Relaxed structures: Fm-3m Ag(100) on Pa-3 CuS2(100)

4 cells of Ag(100) on 1 of CuS2(100), with [01-1] along [010]; the film is strained by −0.2% and −0.2% in the plane and +0.2% along its normal. The learned potential PET-MAD placed the film on the substrate, for up to three pairs of terminations. DFT then relaxed up to 6 Å on each side of the interface, with the rest of the substrate held and the rest of the film rigid, and the same atoms of each slab alone.

The slab of Pa-3 CuS2(100) alone (8 Cu and 16 S atoms), relaxed in r2SCAN+rVV10:
24
Lattice="5.7607 0 0 0 5.7607 0 0 0 23.04" pbc="T T F"
S 5.145 0.732 6.568
S 3.494 3.613 6.57
Cu 2.983 0.067 7.363
Cu 5.649 2.946 7.362
S 2.281 2.369 7.635
S 0.596 5.249 7.636
S 5.156 2.273 9.543
S 3.484 5.155 9.544
Cu 2.853 2.876 10.045
Cu 0.025 5.757 10.044
S 2.293 0.591 10.668
S 0.588 3.47 10.667
S 5.174 0.586 12.354
S 3.466 3.467 12.354
Cu 5.745 2.878 12.964
Cu 2.894 5.758 12.965
S 2.278 2.281 13.488
S 0.601 5.161 13.489
S 5.164 2.367 15.377
S 3.475 5.246 15.379
Cu 0.093 0.06 15.696
Cu 2.786 2.939 15.696
S 2.244 0.729 16.444
S 0.634 3.609 16.443

The strained slab of Fm-3m Ag(100) alone (24 Ag atoms), relaxed in r2SCAN+rVV10:
24
Lattice="5.7607 0 0 0 5.7607 0 0 0 24" pbc="T T F"
Ag 0.018 2.349 6.912
Ag 2.898 2.349 6.912
Ag 0.018 5.23 6.912
Ag 2.898 5.23 6.912
Ag 1.459 0.908 8.928
Ag 4.339 0.908 8.928
Ag 1.459 3.788 8.928
Ag 4.339 3.788 8.928
Ag 0.019 2.348 10.979
Ag 2.9 2.348 10.979
Ag 0.019 5.228 10.979
Ag 2.9 5.228 10.979
Ag 1.46 0.908 13.021
Ag 4.341 0.908 13.021
Ag 1.46 3.788 13.021
Ag 4.341 3.788 13.021
Ag 0.018 2.346 15.073
Ag 2.899 2.346 15.073
Ag 0.018 5.227 15.073
Ag 2.899 5.227 15.073
Ag 1.458 0.908 17.087
Ag 4.338 0.908 17.087
Ag 1.458 3.788 17.087
Ag 4.338 3.788 17.087
